Relaxed structures from a DFT study of O at the coincidence interface of Rh(111) with β-Si3N4(0001)

They can include metastable forms and reference structures, such as a clean host or a free molecule. Learned potentials proposed many of the starting structures, and made any amorphous part.

A periodic cell (N96ORh124Si72), relaxed in r2SCAN with the first 67 atoms held:
293
Lattice="13.4368 0 0 -6.7184 11.6366 0 0 0 22.7301" pbc="T T T"
Rh 10.272 2.327 1.402
Rh 6.217 4.758 1.366
Rh -0.51 6.887 1.366
Rh 3.595 9.337 1.402
Rh -5.709 11.634 1.366
Rh -0.433 11.614 1.402
Rh -0.466 2.345 1.535
Rh 4.921 2.306 1.535
Rh 8.904 4.659 1.485
Rh 2.261 6.991 1.535
Rh -1.768 9.264 1.485
Rh 6.298 9.356 1.485
Rh 11.728 0.051 1.618
Rh 7.529 2.377 1.618
Rh 0.896 9.215 1.618
Rh 3.647 0.031 1.661
Rh 8.957 0.002 1.681
Rh 2.267 2.318 1.717
Rh -1.8 4.586 1.661
Rh 0.871 4.637 1.717
Rh 3.578 4.687 1.717
Rh -3.114 6.835 1.651
Rh 4.869 7.025 1.661
Rh 7.474 7.039 1.651
Rh -4.362 9.404 1.651
N 11.208 1.064 20.898
N 2.041 1.397 20.892
N 6.912 1.42 20.898
N 4.489 4.951 20.892
N 0.186 5.294 20.892
N 8.804 5.269 20.897
N -2.246 8.872 20.897
N 6.876 9.138 20.897
N 2.033 9.158 20.898
Si 5.164 1.6 20.961
Si -1.199 2.488 20.961
Si 9.484 3.67 20.998
Si -1.53 5.523 21.014
Si 5.545 6.323 21.014
Si 2.751 7.554 20.961
Si 5.152 9.348 20.998
Si -1.201 10.26 20.998
Si -4.018 11.432 21.014
N -2.229 3.908 21.07
N 4.496 7.736 21.07
N -2.269 11.634 21.07
N 2.239 3.881 22.198
N 8.957 0.002 22.286
Si 10.708 0.246 22.33
Si 7.87 1.396 22.33
Si 1.521 2.25 22.301
N -0.155 2.424 22.279
N 4.697 2.535 22.279
Si 4.01 4.075 22.301
Si 1.185 5.318 22.301
N 2.175 6.682 22.279
N -4.48 7.76 22.282
Si 1.574 10 22.33
N 9.006 2.753 22.417
Si 8.342 6.039 22.371
N 6.59 6.101 22.415
N -1.86 6.539 22.415
Si -2.683 8.087 22.371
Si 7.775 9.152 22.371
N 4.597 10.22 22.417
N -0.169 10.305 22.417
N -4.733 10.638 22.415
Rh 6.307 1.513 3.691
Rh 11.65 1.534 3.681
Rh -3.085 8.494 3.74
Rh 2.274 8.54 3.683
Rh 0.921 1.509 3.78
Rh 3.652 1.534 3.825
Rh 8.977 1.541 3.801
Rh -0.445 3.808 3.809
Rh 10.325 3.834 3.797
Rh 4.975 3.862 3.76
Rh 7.63 3.866 3.814
Rh -1.758 6.172 3.797
Rh 0.913 6.202 3.763
Rh 3.587 6.227 3.831
Rh 6.276 6.185 3.797
Rh 8.943 6.16 3.751
Rh -0.43 8.494 3.789
Rh 4.938 8.531 3.801
Rh 7.635 8.55 3.756
Rh -1.75 10.847 3.796
Rh 0.91 10.835 3.789
Rh 3.624 10.835 3.788
Rh 6.314 10.849 3.805
Rh -4.45 10.858 3.794
Rh 2.27 3.855 3.88
Rh 10.376 0.745 5.921
Rh 7.672 0.761 5.949
Rh -0.385 5.386 5.937
Rh -4.444 7.72 5.888
Rh 0.942 7.727 5.946
Rh 2.277 10.058 5.94
Rh -0.403 0.745 5.994
Rh 2.285 0.744 5.974
Rh 5 0.739 5.982
Rh -1.736 3.042 5.977
Rh 3.635 3.043 6.029
Rh 0.938 3.063 6.023
Rh 6.318 3.054 5.985
Rh 9.014 3.084 5.992
Rh -3.102 5.393 5.956
Rh 2.292 5.409 6.014
Rh 4.956 5.373 5.956
Rh 7.641 5.395 5.97
Rh -1.749 7.707 5.954
Rh 3.608 7.741 5.99
Rh 6.312 7.732 5.969
Rh -3.089 10.034 5.954
Rh 4.98 10.05 5.991
Rh -5.772 10.059 5.976
Rh -0.421 10.054 5.967
Rh 10.419 2.285 8.141
Rh -1.698 4.619 8.086
Rh 6.316 4.581 8.138
Rh -0.361 6.936 8.099
Rh 4.968 6.889 8.101
Rh -3.141 6.962 8.135
Rh -4.424 9.217 8.135
Rh -1.76 9.272 8.149
Rh 0.921 9.278 8.102
Rh 3.612 9.254 8.148
Rh -3.039 11.56 8.128
Rh 2.345 11.616 8.078
Rh 2.346 2.235 8.241
Rh 5.03 2.281 8.233
Rh 7.733 2.328 8.2
Rh 0.969 4.604 8.174
Rh 3.644 4.591 8.182
Rh 9.042 4.634 8.17
Rh 7.681 6.957 8.15
Rh 6.32 9.234 8.183
Rh -5.778 11.595 8.156
Rh -0.364 11.622 8.159
Rh 5.024 11.556 8.2
Rh -0.355 2.288 8.271
Rh 2.286 6.916 8.263
Rh 6.343 6.124 10.209
Rh -1.773 6.226 10.157
Rh -0.467 8.41 10.241
Rh -4.429 10.737 10.189
Rh 1.137 10.959 10.22
Rh 9.146 1.518 10.32
Rh 6.531 1.561 10.35
Rh 2.333 3.752 10.329
Rh 10.529 3.821 10.296
Rh 4.851 8.338 10.278
Rh 2.182 8.557 10.325
Rh 3.751 1.336 10.36
Rh 11.763 1.38 10.385
Rh 7.753 3.862 10.442
Rh 3.704 10.749 10.37
Rh 1.052 1.442 10.482
Rh 3.515 6.013 10.544
Rh 0.864 6.139 10.473
Rh 9.012 6.161 10.45
Rh 7.616 8.435 10.478
Rh -3.12 8.493 10.461
Rh 6.397 10.733 10.504
Rh -0.242 3.763 10.551
Rh 5.007 3.802 10.641
O -0.508 10.261 11.039
N 6.902 9.361 12.247
N 4.318 0.191 12.274
Si 5.064 1.825 12.341
Si 9.273 3.744 12.338
N 4.443 5.02 12.296
N 0.099 5.283 12.268
N 8.619 5.333 12.304
Si -1.622 5.615 12.319
Si 5.554 6.376 12.321
N -2.384 8.977 12.341
Si 5.164 9.543 12.303
Si -4.141 11.497 12.332
N 11.141 1.264 12.38
N 1.772 1.361 12.371
N 6.721 1.471 12.383
Si -1.274 2.634 12.4
N 11.03 4.007 12.389
Si 2.774 7.53 12.359
N 4.549 7.859 12.375
N 2.045 9.072 12.367
Si -1.386 10.362 12.386
N 8.88 0.034 13.595
N 2.164 3.912 13.611
Si 1.454 10.049 13.639
Si 10.624 0.284 13.677
Si 7.82 1.434 13.677
Si 1.431 2.324 13.721
Si 3.88 4.159 13.719
Si 1.132 5.306 13.676
Si 8.18 6.222 13.719
N 8.877 7.816 13.666
Si -2.823 8.045 13.706
Si 7.878 9.249 13.693
N -0.305 10.287 13.748
N -0.284 2.593 13.811
N 4.585 2.579 13.811
N 8.832 2.872 13.758
N 6.458 6.383 13.79
N -2.077 6.453 13.763
N 2.214 6.681 13.76
N 4.67 10.341 13.752
N -4.531 10.633 13.785
N 0.165 5.367 15.149
N 4.414 7.821 15.15
N 1.919 9.208 15.135
N 4.423 0.056 15.162
N 11.126 1.091 15.174
N 1.936 1.462 15.169
N 6.88 1.468 15.17
Si 5.136 1.664 15.189
Si -1.284 2.516 15.215
Si 9.374 3.736 15.181
N 11.122 3.942 15.166
N 4.414 4.979 15.18
N 8.67 5.345 15.163
Si -1.588 5.551 15.183
Si 5.451 6.397 15.205
Si 2.661 7.616 15.171
N -2.293 8.843 15.188
N 6.888 9.24 15.152
Si 5.14 9.429 15.171
Si -1.259 10.265 15.2
Si -4.043 11.504 15.198
N 8.91 0.03 16.586
Si 10.654 0.225 16.604
Si 7.873 1.449 16.593
Si 1.477 2.307 16.612
N -0.275 2.484 16.633
N 4.671 2.506 16.637
N 8.896 2.884 16.624
N 2.19 3.917 16.59
Si 3.941 4.109 16.612
Si 1.152 5.339 16.588
Si 8.204 6.187 16.611
N -2.047 6.385 16.642
N 6.451 6.363 16.636
N 2.18 6.766 16.611
N 8.912 7.794 16.608
Si -2.776 7.989 16.618
Si 7.875 9.213 16.596
Si 1.479 10.059 16.587
N -0.269 10.238 16.634
N 4.671 10.26 16.629
N -4.536 10.643 16.633
N 1.968 1.432 18.042
N 6.913 1.461 18.049
N 0.188 5.348 18.042
N 8.692 5.313 18.045
N 1.97 9.195 18.03
N 6.907 9.22 18.048
N 4.446 0.023 18.092
N 11.178 1.049 18.053
Si 5.159 1.632 18.065
Si -1.237 2.485 18.076
Si 9.419 3.711 18.072
N 11.164 3.906 18.093
N 4.468 4.934 18.055
Si -1.564 5.518 18.084
Si 5.493 6.364 18.094
Si 2.701 7.593 18.054
N 4.451 7.781 18.086
N -2.256 8.815 18.063
Si 5.156 9.39 18.071
Si -1.232 10.244 18.086
Si -4.022 11.465 18.084
N 8.943 0.01 19.509
Si 10.69 0.192 19.484
Si 7.911 1.435 19.475
Si 1.51 2.28 19.483
N -0.24 2.464 19.495
N 4.692 2.471 19.505
N 8.946 2.856 19.522
N 2.223 3.892 19.494
Si 3.976 4.075 19.483
Si 1.186 5.319 19.469
Si 8.245 6.156 19.497
N 6.495 6.331 19.532
N -2.023 6.369 19.541
N 2.22 6.743 19.488
N 8.942 7.769 19.516
Si -2.748 7.969 19.498
Si 7.894 9.183 19.485
Si 1.511 10.04 19.479
N -0.237 10.231 19.524
N 4.684 10.222 19.53
N -4.518 10.611 19.531

A periodic cell (N96ORh125Si72), relaxed in r2SCAN with the first 67 atoms held:
294
Lattice="13.4368 0 0 -6.7184 11.6366 0 0 0 22.7301" pbc="T T T"
Rh 10.272 2.327 1.402
Rh 6.217 4.758 1.366
Rh -0.51 6.887 1.366
Rh 3.595 9.337 1.402
Rh -5.709 11.634 1.366
Rh -0.433 11.614 1.402
Rh -0.466 2.345 1.535
Rh 4.921 2.306 1.535
Rh 8.904 4.659 1.485
Rh 2.261 6.991 1.535
Rh -1.768 9.264 1.485
Rh 6.298 9.356 1.485
Rh 11.728 0.051 1.618
Rh 7.529 2.377 1.618
Rh 0.896 9.215 1.618
Rh 3.647 0.031 1.661
Rh 8.957 0.002 1.681
Rh 2.267 2.318 1.717
Rh -1.8 4.586 1.661
Rh 0.871 4.637 1.717
Rh 3.578 4.687 1.717
Rh -3.114 6.835 1.651
Rh 4.869 7.025 1.661
Rh 7.474 7.039 1.651
Rh -4.362 9.404 1.651
N 11.208 1.064 20.898
N 2.041 1.397 20.892
N 6.912 1.42 20.898
N 4.489 4.951 20.892
N 0.186 5.294 20.892
N 8.804 5.269 20.897
N -2.246 8.872 20.897
N 6.876 9.138 20.897
N 2.033 9.158 20.898
Si 5.164 1.6 20.961
Si -1.199 2.488 20.961
Si 9.484 3.67 20.998
Si -1.53 5.523 21.014
Si 5.545 6.323 21.014
Si 2.751 7.554 20.961
Si 5.152 9.348 20.998
Si -1.201 10.26 20.998
Si -4.018 11.432 21.014
N -2.229 3.908 21.07
N 4.496 7.736 21.07
N -2.269 11.634 21.07
N 2.239 3.881 22.198
N 8.957 0.002 22.286
Si 10.708 0.246 22.33
Si 7.87 1.396 22.33
Si 1.521 2.25 22.301
N -0.155 2.424 22.279
N 4.697 2.535 22.279
Si 4.01 4.075 22.301
Si 1.185 5.318 22.301
N 2.175 6.682 22.279
N -4.48 7.76 22.282
Si 1.574 10 22.33
N 9.006 2.753 22.417
Si 8.342 6.039 22.371
N 6.59 6.101 22.415
N -1.86 6.539 22.415
Si -2.683 8.087 22.371
Si 7.775 9.152 22.371
N 4.597 10.22 22.417
N -0.169 10.305 22.417
N -4.733 10.638 22.415
Rh 6.278 1.521 3.685
Rh 11.615 1.541 3.69
Rh 0.877 6.221 3.747
Rh 8.922 6.178 3.747
Rh -3.111 8.509 3.75
Rh 2.246 8.544 3.673
Rh 7.605 8.564 3.75
Rh 0.877 1.521 3.759
Rh 3.62 1.542 3.821
Rh 8.95 1.551 3.788
Rh -0.476 3.827 3.822
Rh 10.293 3.847 3.792
Rh 4.942 3.868 3.755
Rh 7.597 3.882 3.792
Rh -1.785 6.183 3.786
Rh 3.543 6.244 3.805
Rh 6.246 6.196 3.785
Rh -0.461 8.506 3.797
Rh 4.906 8.541 3.79
Rh 0.873 10.84 3.781
Rh 3.591 10.845 3.791
Rh -4.48 10.867 3.792
Rh -1.781 10.856 3.8
Rh 6.278 10.854 3.808
Rh 2.232 3.866 3.869
Rh 10.301 0.737 5.945
Rh 2.213 0.773 5.949
Rh 7.611 0.753 5.934
Rh 6.256 3.078 5.947
Rh -0.438 5.422 5.942
Rh 4.9 5.403 5.921
Rh 7.59 5.415 5.949
Rh 8.946 7.742 5.884
Rh 2.213 10.039 5.911
Rh 4.938 0.767 5.98
Rh 12.965 0.763 5.982
Rh 0.863 3.087 6.009
Rh 3.581 3.067 6.006
Rh 8.957 3.093 5.963
Rh 11.634 3.061 5.979
Rh 2.24 5.428 5.995
Rh 10.291 5.415 5.952
Rh -1.799 7.729 5.967
Rh 0.89 7.742 5.97
Rh 6.264 7.748 5.954
Rh 3.553 7.751 5.969
Rh -3.144 10.06 5.963
Rh -0.471 10.059 5.977
Rh 4.923 10.056 5.988
Rh 7.607 10.078 5.97
Rh 3.537 0.004 8.093
Rh 7.618 2.306 8.095
Rh 10.321 2.272 8.132
Rh -1.761 4.636 8.1
Rh 0.89 4.645 8.146
Rh 3.578 4.626 8.145
Rh 6.251 4.61 8.091
Rh 8.982 4.635 8.136
Rh 4.904 6.924 8.08
Rh -3.194 6.977 8.132
Rh -0.444 6.971 8.13
Rh 7.646 6.986 8.131
Rh -4.487 9.245 8.138
Rh 3.541 9.246 8.134
Rh -5.852 11.624 8.135
Rh -0.466 11.634 8.136
Rh 2.228 11.571 8.074
Rh 2.216 2.303 8.162
Rh 6.261 9.245 8.175
Rh -1.838 9.301 8.176
Rh 0.828 9.271 8.171
Rh 4.939 11.551 8.198
Rh -0.44 2.292 8.267
Rh 4.902 2.314 8.261
Rh 2.22 6.938 8.262
Rh 8.967 1.292 10.201
Rh 7.506 3.919 10.212
Rh 6.323 6.176 10.175
Rh -1.839 6.251 10.182
Rh -4.523 10.792 10.192
Rh 6.368 1.559 10.344
Rh 2.226 3.862 10.284
Rh 10.506 3.891 10.252
Rh 4.811 8.372 10.289
Rh 3.559 10.746 10.315
Rh 0.833 10.825 10.302
Rh -1.862 10.995 10.289
Rh 11.614 1.366 10.364
Rh 2.098 8.543 10.363
Rh 0.917 1.453 10.529
Rh 3.535 1.691 10.517
Rh -0.3 3.8 10.477
Rh 4.936 3.942 10.491
Rh 3.447 6.091 10.526
Rh 0.8 6.184 10.485
Rh 8.947 6.157 10.481
Rh -3.164 8.543 10.473
Rh -0.538 8.534 10.457
Rh 7.589 8.48 10.47
Rh 6.264 10.752 10.455
O 8.937 2.947 11.306
N 2.094 1.386 12.281
N 4.516 5.013 12.28
N 0.178 5.301 12.282
Si -1.536 5.586 12.325
Si 5.644 6.353 12.328
N -2.135 8.725 12.28
N 6.985 9.29 12.286
Si 5.27 9.494 12.328
Si -1.106 10.113 12.322
Si -4.003 11.389 12.314
N 11.294 1.22 12.4
N 6.79 1.436 12.406
Si 5.103 1.578 12.376
Si -1.134 2.578 12.361
N -2.287 3.964 12.374
N 8.786 5.355 12.409
Si 2.864 7.524 12.378
N 4.631 7.83 12.384
N 2.197 9.095 12.381
N -2.22 11.512 12.38
Si 9.42 3.812 12.602
N 8.979 0.037 13.614
N 2.263 3.903 13.593
Si 10.724 0.267 13.678
Si 7.899 1.428 13.698
Si 1.586 2.302 13.686
Si 3.987 4.11 13.681
Si 1.218 5.293 13.679
N -4.45 7.813 13.704
Si -2.711 7.951 13.718
Si 7.959 9.215 13.719
Si 1.607 10.038 13.671
N -0.143 2.536 13.783
N 4.638 2.49 13.777
Si 8.288 6.218 13.77
N -1.998 6.377 13.793
N 6.554 6.364 13.801
N 2.28 6.681 13.772
N -0.146 10.171 13.751
N 4.743 10.306 13.754
N -4.469 10.613 13.784
N 8.915 2.862 13.904
N 4.508 0.017 15.155
N 11.224 1.061 15.175
N 2.03 1.44 15.158
N 6.946 1.439 15.185
Si 5.207 1.631 15.191
Si -1.179 2.476 15.191
N -2.226 3.897 15.187
N 4.509 4.928 15.156
N 0.246 5.33 15.152
N 8.755 5.334 15.229
Si -1.504 5.504 15.205
Si 5.531 6.363 15.203
Si 2.743 7.592 15.19
N 4.493 7.786 15.159
N -2.206 8.81 15.169
N 2.043 9.2 15.166
N 6.955 9.217 15.166
Si 5.206 9.401 15.178
Si -1.168 10.228 15.177
Si -3.961 11.476 15.197
Si 9.454 3.72 15.292
N 8.972 0.019 16.595
Si 10.719 0.21 16.6
Si 7.926 1.429 16.617
Si 1.545 2.286 16.601
N -0.206 2.461 16.631
N 4.723 2.482 16.627
N 2.254 3.896 16.584
Si 4.003 4.086 16.597
Si 1.215 5.315 16.597
Si 8.259 6.18 16.649
N -1.987 6.366 16.641
N 2.238 6.746 16.622
N -4.466 7.786 16.627
Si -2.716 7.971 16.611
Si 7.929 9.201 16.611
Si 1.548 10.046 16.599
N -0.205 10.216 16.629
N 4.724 10.241 16.627
N -4.478 10.629 16.633
N 8.949 2.862 16.697
N 6.505 6.347 16.652
N 2.011 1.421 18.045
N 4.506 4.92 18.046
N 0.228 5.332 18.04
N 2.009 9.184 18.046
N 4.484 0.009 18.088
N 11.222 1.038 18.051
N 6.944 1.442 18.056
Si 5.193 1.618 18.066
Si -1.193 2.474 18.067
Si 9.459 3.705 18.12
N -2.232 3.897 18.103
N 8.733 5.307 18.08
Si -1.523 5.508 18.09
Si 5.526 6.354 18.094
Si 2.737 7.581 18.065
N 4.485 7.771 18.092
N -2.213 8.804 18.056
N 6.942 9.213 18.05
Si 5.191 9.379 18.074
Si -1.19 10.233 18.075
Si -3.983 11.455 18.089
N 8.962 0.006 19.51
Si 10.711 0.189 19.48
Si 7.927 1.424 19.487
Si 1.528 2.275 19.48
N -0.221 2.458 19.5
N 4.709 2.465 19.497
N 8.963 2.844 19.544
N 2.242 3.886 19.492
Si 3.995 4.071 19.476
Si 1.204 5.311 19.477
Si 8.259 6.16 19.509
N 6.51 6.33 19.541
N -2.003 6.367 19.536
N 2.237 6.734 19.493
N -4.477 7.77 19.523
Si -2.729 7.967 19.492
Si 7.912 9.181 19.494
Si 1.527 10.037 19.482
N -0.22 10.227 19.528
N 4.702 10.218 19.526
N -4.499 10.607 19.532

A periodic cell (N96ORh124Si72), relaxed in r2SCAN with the first 67 atoms held:
293
Lattice="13.4368 0 0 -6.7184 11.6366 0 0 0 22.7301" pbc="T T T"
Rh 10.272 2.327 1.402
Rh 6.217 4.758 1.366
Rh -0.51 6.887 1.366
Rh 3.595 9.337 1.402
Rh -5.709 11.634 1.366
Rh -0.433 11.614 1.402
Rh -0.466 2.345 1.535
Rh 4.921 2.306 1.535
Rh 8.904 4.659 1.485
Rh 2.261 6.991 1.535
Rh -1.768 9.264 1.485
Rh 6.298 9.356 1.485
Rh 11.728 0.051 1.618
Rh 7.529 2.377 1.618
Rh 0.896 9.215 1.618
Rh 3.647 0.031 1.661
Rh 8.957 0.002 1.681
Rh 2.267 2.318 1.717
Rh -1.8 4.586 1.661
Rh 0.871 4.637 1.717
Rh 3.578 4.687 1.717
Rh -3.114 6.835 1.651
Rh 4.869 7.025 1.661
Rh 7.474 7.039 1.651
Rh -4.362 9.404 1.651
N 11.208 1.064 20.898
N 2.041 1.397 20.892
N 6.912 1.42 20.898
N 4.489 4.951 20.892
N 0.186 5.294 20.892
N 8.804 5.269 20.897
N -2.246 8.872 20.897
N 6.876 9.138 20.897
N 2.033 9.158 20.898
Si 5.164 1.6 20.961
Si -1.199 2.488 20.961
Si 9.484 3.67 20.998
Si -1.53 5.523 21.014
Si 5.545 6.323 21.014
Si 2.751 7.554 20.961
Si 5.152 9.348 20.998
Si -1.201 10.26 20.998
Si -4.018 11.432 21.014
N -2.229 3.908 21.07
N 4.496 7.736 21.07
N -2.269 11.634 21.07
N 2.239 3.881 22.198
N 8.957 0.002 22.286
Si 10.708 0.246 22.33
Si 7.87 1.396 22.33
Si 1.521 2.25 22.301
N -0.155 2.424 22.279
N 4.697 2.535 22.279
Si 4.01 4.075 22.301
Si 1.185 5.318 22.301
N 2.175 6.682 22.279
N -4.48 7.76 22.282
Si 1.574 10 22.33
N 9.006 2.753 22.417
Si 8.342 6.039 22.371
N 6.59 6.101 22.415
N -1.86 6.539 22.415
Si -2.683 8.087 22.371
Si 7.775 9.152 22.371
N 4.597 10.22 22.417
N -0.169 10.305 22.417
N -4.733 10.638 22.415
Rh 6.273 1.537 3.702
Rh 11.608 1.547 3.691
Rh 2.239 8.55 3.704
Rh 0.871 1.525 3.76
Rh 3.614 1.547 3.826
Rh 8.943 1.56 3.797
Rh -0.48 3.835 3.827
Rh 4.936 3.878 3.769
Rh 7.591 3.889 3.807
Rh 10.285 3.856 3.803
Rh -1.794 6.187 3.793
Rh 0.868 6.223 3.759
Rh 3.548 6.24 3.828
Rh 6.242 6.201 3.805
Rh 8.915 6.181 3.752
Rh -3.131 8.507 3.767
Rh -0.47 8.514 3.809
Rh 4.899 8.543 3.8
Rh 7.592 8.567 3.754
Rh 0.865 10.848 3.788
Rh -4.488 10.87 3.795
Rh -1.788 10.86 3.802
Rh 3.581 10.853 3.801
Rh 6.268 10.857 3.813
Rh 2.229 3.875 3.877
Rh 8.922 7.743 5.907
Rh 2.196 10.077 5.947
Rh 2.202 0.78 5.953
Rh 4.929 0.775 5.984
Rh 7.598 0.779 5.952
Rh 10.289 0.756 5.956
Rh 12.953 0.772 5.981
Rh 0.857 3.098 6.014
Rh 3.576 3.077 6.013
Rh 6.256 3.092 5.989
Rh 8.946 3.106 5.989
Rh 11.623 3.067 5.989
Rh -0.45 5.429 5.956
Rh 2.236 5.44 6.014
Rh 4.906 5.411 5.968
Rh 7.58 5.423 5.986
Rh 10.272 5.422 5.968
Rh -1.809 7.737 5.973
Rh 6.249 7.749 5.984
Rh 0.877 7.758 5.987
Rh 3.539 7.77 5.989
Rh -3.157 10.067 5.967
Rh -0.482 10.075 5.991
Rh 4.905 10.066 5.997
Rh 7.591 10.082 5.979
Rh 0.85 0.001 8.133
Rh 3.525 0.01 8.095
Rh 6.245 0.027 8.149
Rh -1.78 4.648 8.1
Rh 4.902 6.925 8.14
Rh -3.215 6.987 8.139
Rh -0.465 6.978 8.148
Rh -4.513 9.246 8.143
Rh 2.209 11.621 8.127
Rh 2.21 2.314 8.167
Rh 7.622 2.349 8.167
Rh 10.318 2.287 8.158
Rh 3.584 4.638 8.168
Rh 0.884 4.656 8.162
Rh 6.262 4.665 8.177
Rh 8.964 4.655 8.192
Rh 7.594 6.965 8.184
Rh 6.232 9.248 8.178
Rh -1.855 9.313 8.176
Rh 0.807 9.299 8.203
Rh 3.505 9.284 8.151
Rh 4.925 11.569 8.202
Rh -0.448 2.309 8.268
Rh 4.903 2.333 8.263
Rh 2.202 6.956 8.273
Rh -1.882 6.247 10.193
Rh -4.556 10.781 10.194
Rh 8.976 1.521 10.314
Rh 10.446 3.818 10.304
Rh 2.217 3.869 10.302
Rh 4.767 8.419 10.257
Rh 3.522 10.81 10.329
Rh 0.821 10.868 10.342
Rh -1.88 11.006 10.283
Rh 11.616 1.387 10.367
Rh 6.37 1.599 10.351
Rh 7.675 3.84 10.358
Rh 4.968 3.946 10.4
Rh 2.086 8.586 10.373
Rh 0.924 1.462 10.522
Rh 3.548 1.714 10.519
Rh -0.317 3.81 10.489
Rh 3.442 6.097 10.504
Rh 0.774 6.189 10.481
Rh 8.959 6.159 10.515
Rh -0.552 8.542 10.467
Rh 7.574 8.491 10.455
Rh -3.164 8.563 10.463
Rh 6.249 10.775 10.465
O 6.736 6.619 11.047
N 4.639 5.046 12.188
N 2.113 1.374 12.269
Si 9.336 3.701 12.34
N 0.159 5.285 12.275
N 8.722 5.289 12.349
Si -1.564 5.547 12.318
Si 5.73 6.409 12.298
N 4.654 7.823 12.335
N -2.117 8.714 12.266
N 6.982 9.324 12.288
Si 5.271 9.493 12.325
Si -1.091 10.108 12.315
Si -4.002 11.371 12.309
N 11.298 1.197 12.4
N 6.8 1.35 12.379
Si 5.107 1.542 12.362
Si -1.143 2.569 12.366
N 11.115 3.929 12.38
Si 2.889 7.5 12.365
N 2.206 9.064 12.389
N -2.22 11.49 12.377
N 2.304 3.909 13.526
N 8.988 0.004 13.611
Si 4.043 4.137 13.609
Si 10.727 0.246 13.679
Si 7.903 1.386 13.671
Si 1.613 2.305 13.665
N 4.676 2.499 13.741
Si 1.228 5.283 13.659
Si 8.285 6.19 13.738
N -4.448 7.788 13.655
Si -2.705 7.938 13.7
Si 7.96 9.203 13.708
Si 1.613 10.009 13.673
N -0.138 10.154 13.749
N -0.124 2.529 13.771
N 8.902 2.828 13.758
N -2.016 6.354 13.78
N 6.564 6.372 13.803
N 2.297 6.664 13.764
N 4.74 10.288 13.756
N -4.458 10.596 13.783
N 4.518 0.015 15.141
N 2.048 1.441 15.144
N 4.524 4.922 15.12
N 0.254 5.318 15.136
N 11.23 1.049 15.167
N 6.958 1.425 15.161
Si 5.218 1.632 15.169
Si -1.166 2.462 15.18
Si 9.46 3.692 15.18
N -2.218 3.875 15.15
N 8.758 5.307 15.183
Si -1.502 5.484 15.188
Si 5.541 6.357 15.193
Si 2.752 7.577 15.184
N 4.5 7.776 15.152
N -2.204 8.797 15.154
N 2.045 9.18 15.169
N 6.963 9.205 15.16
Si 5.214 9.388 15.177
Si -1.164 10.218 15.169
Si -3.952 11.469 15.19
N 8.977 0.007 16.587
Si 10.724 0.2 16.596
Si 7.936 1.423 16.595
Si 1.554 2.281 16.59
N -0.198 2.45 16.622
N 4.735 2.48 16.607
N 8.96 2.856 16.626
N 2.261 3.891 16.561
Si 4.011 4.083 16.568
Si 1.219 5.308 16.587
Si 8.267 6.157 16.618
N 6.513 6.333 16.641
N -1.981 6.35 16.627
N 2.246 6.735 16.618
N -4.46 7.768 16.602
Si -2.71 7.956 16.598
Si 7.938 9.189 16.604
Si 1.551 10.035 16.597
N -0.203 10.206 16.623
N 4.732 10.233 16.624
N -4.471 10.623 16.627
N 11.225 1.032 18.045
N 2.016 1.419 18.038
N 6.954 1.446 18.04
N 4.508 4.913 18.028
N 0.233 5.325 18.032
N -2.212 8.795 18.046
N 2.011 9.177 18.046
N 6.95 9.204 18.046
N 4.489 0.007 18.08
Si 5.2 1.618 18.053
Si -1.188 2.466 18.06
Si 9.463 3.692 18.076
N -2.227 3.887 18.084
N 8.736 5.295 18.058
Si -1.52 5.499 18.081
Si 5.533 6.345 18.085
Si 2.743 7.574 18.062
N 4.492 7.764 18.087
Si 5.198 9.373 18.072
Si -1.188 10.227 18.07
Si -3.978 11.451 18.084
N 8.963 0.004 19.507
Si 10.712 0.187 19.478
Si 7.929 1.427 19.48
Si 1.53 2.272 19.475
N -0.22 2.455 19.496
N 4.715 2.463 19.489
N 8.968 2.846 19.523
N 2.245 3.884 19.485
Si 3.999 4.07 19.467
Si 1.206 5.308 19.475
Si 8.262 6.149 19.496
N 6.512 6.321 19.536
N -2 6.361 19.529
N 2.24 6.731 19.492
N -4.474 7.763 19.513
Si -2.726 7.963 19.488
Si 7.915 9.176 19.493
Si 1.527 10.035 19.48
N -0.221 10.223 19.524
N 4.705 10.216 19.523
N -4.497 10.605 19.529
